Relaxed point defects in Cu2CdSnTe2Se2 (Fmm2)

Each is one defect in a periodic cell, named by the atoms that it adds and removes. Nearby atoms may have rearranged, and its site needn't be the most stable one. Unless it was free, the lattice is the bulk crystal's, which may come from another functional.

Cu in place of one Sn atom (Cd6Cu13Se12Sn5Te12, charge -1, atomic moments summing to 1.6 μB), relaxed in r2SCAN+rVV10:
48
Lattice="-4.2546 8.5413 5.9196 -4.2546 8.5413 -5.9196 -8.5093 -8.5413 0" pbc="T T T"
Se -10.586 -0.029 -4.768
Se -6.343 4.257 -4.755
Se -10.713 4.241 -4.744
Se -6.486 8.533 -4.741
Sn -8.533 -0.002 -3.152
Cd -8.54 4.329 -3.202
Cd -4.277 8.57 -3.221
Sn -12.777 4.289 -3.142
Sn -4.275 4.313 -3.146
Sn -8.55 8.585 -3.134
Te -8.492 -2.174 -1.419
Te -4.225 2.147 -1.411
Te -12.741 2.151 -1.378
Te -8.477 2.153 -1.395
Te -12.757 6.437 -1.4
Te -8.473 6.445 -1.368
Te -4.207 6.441 -1.371
Te -8.464 10.748 -1.405
Cu -14.951 6.366 -0.051
Cu -6.373 -2.16 0.001
Cu -10.595 2.044 0.038
Cu -6.347 2.121 0.017
Cu -2.064 2.135 -0.02
Cu -10.637 6.366 0.022
Cu -10.603 10.659 -0.008
Cu -10.583 14.926 -0.03
Cu -10.572 -2.082 0.067
Cu -6.331 6.457 0.061
Cu -6.373 10.602 0.079
Se -10.578 -4.277 1.168
Se -6.356 -0.028 1.177
Se -10.592 4.22 1.179
Se -6.452 4.275 1.179
Se -10.703 8.526 1.192
Se -6.464 12.797 1.174
Se -10.829 -0.01 1.263
Se -6.193 8.523 1.272
Cd -8.635 0.03 2.649
Cd -8.418 8.567 2.618
Cu -4.269 8.563 2.696
Cd -12.791 4.121 2.763
Sn -8.527 4.284 2.777
Cd -4.27 4.451 2.765
Te -12.758 1.914 4.43
Te -4.257 6.652 4.44
Te -8.506 2.141 4.528
Te -8.491 6.444 4.512
Cu -10.705 2.113 5.879

Cu in place of one Sn atom (Cd6Cu13Se12Sn5Te12, charge +1), relaxed in r2SCAN+rVV10:
48
Lattice="-4.2546 8.5413 5.9196 -4.2546 8.5413 -5.9196 -8.5093 -8.5413 0" pbc="T T T"
Se -10.579 -0.036 -4.761
Se -6.341 4.267 -4.763
Se -10.71 4.239 -4.747
Se -6.484 8.534 -4.735
Sn -8.529 -0.005 -3.153
Cd -8.541 4.331 -3.204
Cd -4.275 8.573 -3.219
Sn -12.769 4.286 -3.136
Sn -4.286 4.32 -3.143
Sn -8.551 8.588 -3.127
Te -8.492 -2.188 -1.406
Te -12.728 2.147 -1.371
Te -8.474 2.146 -1.391
Te -4.218 2.135 -1.421
Te -12.766 6.437 -1.399
Te -8.483 6.445 -1.372
Te -4.209 6.443 -1.368
Te -8.463 10.756 -1.394
Cu -6.37 -2.152 0
Cu -10.585 2.047 0.043
Cu -6.342 2.115 0.012
Cu -2.065 2.128 -0.018
Cu -14.964 6.355 -0.041
Cu -10.642 6.36 0.024
Cu -6.34 6.458 0.05
Cu -10.604 10.664 0.003
Cu -10.583 14.928 -0.029
Cu -10.574 -2.095 0.07
Cu -6.364 10.595 0.073
Se -10.565 -4.288 1.164
Se -6.35 -0.025 1.174
Se -10.589 4.215 1.183
Se -6.44 4.279 1.174
Se -10.702 8.523 1.187
Se -6.464 12.79 1.178
Se -10.812 -0.014 1.258
Se -6.187 8.514 1.264
Cd -8.43 8.56 2.609
Cd -8.62 0.037 2.662
Cu -4.267 8.558 2.657
Cd -12.781 4.113 2.754
Sn -8.519 4.281 2.776
Cd -4.273 4.452 2.751
Te -12.756 1.865 4.426
Te -4.26 6.676 4.432
Te -8.511 2.139 4.533
Te -8.488 6.449 4.506
Cu -10.72 2.114 5.885

Cu in place of one Sn atom (Cd6Cu13Se12Sn5Te12, atomic moments summing to 0.8 μB), relaxed in r2SCAN+rVV10:
48
Lattice="-4.2546 8.5413 5.9196 -4.2546 8.5413 -5.9196 -8.5093 -8.5413 0" pbc="T T T"
Se -10.601 -0.041 -4.76
Se -10.726 4.242 -4.733
Se -6.357 4.26 -4.744
Se -6.493 8.527 -4.732
Cd -8.559 4.329 -3.184
Cd -4.288 8.57 -3.21
Sn -8.554 -0.004 -3.144
Sn -12.791 4.289 -3.127
Sn -4.295 4.317 -3.131
Sn -8.559 8.588 -3.122
Te -8.488 -2.179 -1.405
Te -12.742 2.145 -1.361
Te -8.491 2.144 -1.369
Te -4.237 2.142 -1.405
Te -12.78 6.433 -1.375
Te -8.486 6.447 -1.358
Te -4.211 6.443 -1.356
Te -8.484 10.755 -1.397
Cu -6.476 -6.437 -0.017
Cu -6.372 -2.155 0.02
Cu -6.358 2.119 0.035
Cu -2.073 2.122 -0.016
Cu -14.994 6.345 -0.047
Cu -10.65 6.357 0.035
Cu -10.616 10.664 0.008
Cu -10.61 14.917 -0.018
Cu -10.567 -2.093 0.075
Cu -10.602 2.043 0.073
Cu -6.338 6.469 0.068
Cu -6.387 10.596 0.072
Se -10.584 -4.291 1.17
Se -6.364 -0.027 1.191
Se -10.608 4.218 1.2
Se -6.462 4.284 1.184
Se -10.724 8.526 1.198
Se -6.484 12.786 1.185
Se -10.827 -0.032 1.276
Se -6.209 8.527 1.281
Cd -8.447 8.578 2.619
Cd -8.636 0.028 2.675
Cu -4.281 8.573 2.682
Cd -12.819 4.13 2.768
Sn -8.537 4.282 2.785
Cd -4.273 4.451 2.759
Te -12.767 1.906 4.429
Te -4.283 6.66 4.432
Te -8.528 2.141 4.546
Te -8.502 6.45 4.508

Cu in place of one Sn atom (Cd6Cu13Se12Sn5Te12, charge +1), relaxed in HSE06:
48
Lattice="-4.2546 8.5413 5.9196 -4.2546 8.5413 -5.9196 -8.5093 -8.5413 0" pbc="T T T"
Se -10.545 -0.023 -4.716
Se -10.723 4.25 -4.73
Se -6.308 4.28 -4.731
Se -6.503 8.531 -4.704
Cd -8.532 4.309 -3.211
Cd -4.268 8.56 -3.221
Sn -8.52 -0.027 -3.131
Sn -12.761 4.277 -3.125
Sn -4.273 4.309 -3.13
Sn -8.541 8.593 -3.114
Te -4.216 2.134 -1.456
Te -8.495 -2.203 -1.419
Te -8.46 2.124 -1.414
Te -12.73 2.151 -1.4
Te -12.776 6.41 -1.411
Te -8.51 6.445 -1.417
Te -4.215 6.422 -1.394
Te -8.479 10.77 -1.43
Cu -6.477 -6.413 -0.034
Cu -6.357 -2.129 -0.002
Cu -10.582 2.075 0.034
Cu -6.334 2.111 0.019
Cu -2.085 2.139 0.005
Cu -14.975 6.357 -0.014
Cu -10.644 6.369 0.021
Cu -6.37 6.458 0.023
Cu -6.372 10.599 0.045
Cu -10.623 10.676 0.002
Cu -10.58 -2.089 0.073
Se -10.545 -4.277 1.196
Se -10.762 0.006 1.246
Se -6.317 -0.018 1.212
Se -10.571 4.226 1.22
Se -6.456 4.286 1.193
Se -10.727 8.534 1.209
Se -6.219 8.514 1.236
Se -6.47 12.781 1.211
Cd -8.441 8.55 2.601
Cu -4.271 8.559 2.593
Cd -8.6 0.018 2.678
Cd -4.28 4.477 2.748
Cd -12.773 4.074 2.763
Sn -8.512 4.273 2.78
Te -12.778 1.788 4.45
Te -4.245 6.745 4.442
Te -8.52 2.151 4.512
Te -8.483 6.428 4.466
Cu -6.33 6.391 5.885

Cu in place of one Sn atom (Cd6Cu13Se12Sn5Te12, atomic moments summing to 0.8 μB), loosely relaxed in HSE06:
48
Lattice="-4.2546 8.5413 5.9196 -4.2546 8.5413 -5.9196 -8.5093 -8.5413 0" pbc="T T T"
Se -10.57 -0.032 -4.724
Se -10.737 4.263 -4.704
Se -6.327 4.268 -4.711
Se -6.507 8.533 -4.707
Cd -8.549 4.309 -3.187
Cd -4.28 8.553 -3.213
Sn -8.549 -0.012 -3.135
Sn -12.784 4.289 -3.114
Sn -4.284 4.311 -3.124
Sn -8.547 8.586 -3.114
Te -8.497 -2.176 -1.418
Te -12.757 2.145 -1.391
Te -8.494 2.122 -1.401
Te -4.241 2.14 -1.431
Te -12.78 6.413 -1.397
Te -8.506 6.446 -1.401
Te -4.226 6.422 -1.39
Te -8.503 10.751 -1.432
Cu -6.467 -6.421 -0.008
Cu -6.362 -2.13 0.016
Cu -6.368 2.116 0.028
Cu -2.079 2.138 -0.006
Cu -15 6.35 -0.041
Cu -10.647 6.366 0.029
Cu -10.637 10.671 0.008
Cu -10.607 14.922 -0.016
Cu -10.585 -2.092 0.073
Cu -10.61 2.056 0.063
Cu -6.364 6.465 0.055
Cu -6.4 10.6 0.052
Se -10.561 -4.28 1.208
Se -6.332 -0.013 1.231
Se -10.584 4.225 1.227
Se -6.48 4.28 1.213
Se -10.746 8.535 1.226
Se -6.492 12.787 1.213
Se -10.797 -0.022 1.286
Se -6.234 8.527 1.27
Cd -8.45 8.574 2.616
Cu -4.286 8.575 2.645
Cd -8.62 0.009 2.688
Cd -12.808 4.113 2.775
Sn -8.529 4.266 2.788
Cd -4.275 4.451 2.765
Te -12.764 1.865 4.443
Te -4.275 6.692 4.423
Te -8.531 2.147 4.514
Te -8.493 6.442 4.479

Cu in place of one Sn atom (Cd6Cu13Se12Sn5Te12, charge -1, atomic moments summing to 1.6 μB), relaxed in HSE06:
48
Lattice="-4.2546 8.5413 5.9196 -4.2546 8.5413 -5.9196 -8.5093 -8.5413 0" pbc="T T T"
Se -10.554 -0.021 -4.732
Se -10.726 4.267 -4.715
Se -6.31 4.266 -4.717
Se -6.502 8.535 -4.716
Cd -8.529 4.306 -3.206
Cd -4.27 8.555 -3.227
Sn -8.526 -0.011 -3.146
Sn -12.771 4.285 -3.132
Sn -4.261 4.303 -3.138
Sn -8.537 8.585 -3.125
Te -8.499 -2.169 -1.432
Te -8.481 2.126 -1.424
Te -4.229 2.147 -1.439
Te -12.749 2.154 -1.412
Te -12.762 6.418 -1.414
Te -8.487 6.449 -1.424
Te -4.222 6.422 -1.408
Te -8.481 10.741 -1.441
Cu -6.448 -6.411 -0.029
Cu -6.363 -2.132 -0.003
Cu -10.602 2.064 0.035
Cu -6.357 2.121 0.013
Cu -2.071 2.148 -0.011
Cu -14.965 6.365 -0.036
Cu -10.627 6.378 0.012
Cu -6.359 6.457 0.045
Cu -10.62 10.668 -0.005
Cu -10.584 14.928 -0.032
Cu -10.591 -2.081 0.063
Cu -6.382 10.603 0.054
Se -10.557 -4.269 1.205
Se -6.322 -0.013 1.219
Se -10.568 4.236 1.213
Se -6.469 4.276 1.209
Se -10.724 8.535 1.222
Se -6.474 12.789 1.208
Se -10.798 0.002 1.267
Se -6.222 8.523 1.26
Cd -8.418 8.564 2.618
Cd -8.62 0.011 2.659
Cu -4.275 8.563 2.657
Cd -12.781 4.102 2.773
Sn -8.517 4.27 2.778
Cd -4.27 4.449 2.774
Te -12.758 1.874 4.439
Te -4.251 6.679 4.428
Te -8.511 2.144 4.502
Te -8.486 6.432 4.477

Cu in place of one Sn atom (Cd6Cu13Se12Sn5Te12, charge -2, atomic moments summing to 0.8 μB), loosely relaxed in HSE06:
48
Lattice="-4.2546 8.5413 5.9196 -4.2546 8.5413 -5.9196 -8.5093 -8.5413 0" pbc="T T T"
Se -10.548 -0.018 -4.726
Se -10.747 4.262 -4.719
Se -6.317 4.271 -4.725
Se -6.517 8.544 -4.708
Cd -8.539 4.302 -3.222
Cd -4.277 8.56 -3.232
Sn -8.517 -0.032 -3.142
Sn -12.796 4.274 -3.139
Sn -4.262 4.294 -3.145
Sn -8.55 8.605 -3.132
Te -8.48 -2.203 -1.481
Te -8.488 10.77 -1.451
Te -8.496 2.132 -1.446
Te -12.76 2.156 -1.413
Te -4.244 2.164 -1.425
Te -12.748 6.415 -1.419
Te -8.49 6.444 -1.426
Te -4.225 6.421 -1.41
Cu -10.572 -2.092 0.013
Cu -6.377 -2.136 0.001
Cu -10.615 2.042 0.031
Cu -6.38 2.143 0.012
Cu -2.07 2.154 -0.017
Cu -14.95 6.376 -0.044
Cu -10.623 6.374 0.023
Cu -10.621 10.669 -0.01
Cu -6.365 6.475 0.05
Cu -6.397 10.604 0.051
Se -10.588 -4.26 1.21
Se -10.797 -0.035 1.227
Se -6.336 -0.003 1.212
Se -10.568 4.218 1.207
Se -6.477 4.291 1.216
Se -10.718 8.538 1.217
Se -6.473 12.796 1.198
Se -6.236 8.533 1.265
Cd -8.651 0.006 2.637
Cd -8.408 8.571 2.638
Cu -12.755 0.039 2.664
Cd -12.788 4.055 2.771
Sn -8.526 4.292 2.783
Cd -4.271 4.513 2.787
Te -12.772 1.874 4.462
Te -8.507 2.143 4.491
Te -8.499 6.425 4.488
Te -4.257 6.715 4.458
Cu -10.692 2.122 5.882
Cu -6.33 6.401 5.889

Cu in place of one Sn atom (Cd6Cu13Se12Sn5Te12, charge -3), loosely relaxed in HSE06:
48
Lattice="-4.2546 8.5413 5.9196 -4.2546 8.5413 -5.9196 -8.5093 -8.5413 0" pbc="T T T"
Se -10.557 -0.017 -4.744
Se -6.318 4.24 -4.706
Se -10.737 4.271 -4.714
Se -6.5 8.535 -4.728
Cd -8.535 4.302 -3.218
Cd -4.272 8.55 -3.236
Sn -8.533 -0.008 -3.141
Sn -12.8 4.286 -3.149
Sn -4.246 4.286 -3.147
Sn -8.527 8.57 -3.138
Te -8.486 -2.171 -1.473
Te -8.491 2.146 -1.438
Te -12.758 2.154 -1.42
Te -4.235 2.155 -1.413
Te -12.748 6.419 -1.413
Te -8.466 6.437 -1.422
Te -4.223 6.412 -1.411
Te -8.486 10.728 -1.448
Cu -10.582 -2.078 0.034
Cu -6.376 -2.135 -0.005
Cu -10.616 2.05 0.031
Cu -6.372 2.139 0.019
Cu -2.047 2.162 -0.027
Cu -14.955 6.375 -0.044
Cu -10.61 6.388 0.014
Cu -10.622 10.655 -0.011
Cu -10.569 14.928 -0.03
Cu -6.352 6.477 0.081
Cu -6.392 10.599 0.058
Se -10.596 -4.255 1.216
Se -10.815 -0.01 1.227
Se -6.331 -0.01 1.222
Se -10.567 4.236 1.205
Se -6.468 4.282 1.226
Se -10.714 8.533 1.234
Se -6.452 12.788 1.213
Se -6.213 8.542 1.271
Cd -8.674 -0.001 2.622
Cd -8.379 8.565 2.634
Cu -12.754 0.003 2.7
Cd -12.782 4.079 2.806
Sn -8.526 4.285 2.778
Cd -4.262 4.483 2.829
Te -12.761 1.93 4.434
Te -8.505 2.138 4.488
Te -8.49 6.416 4.495
Te -4.256 6.643 4.451
Cu -10.697 2.133 5.87
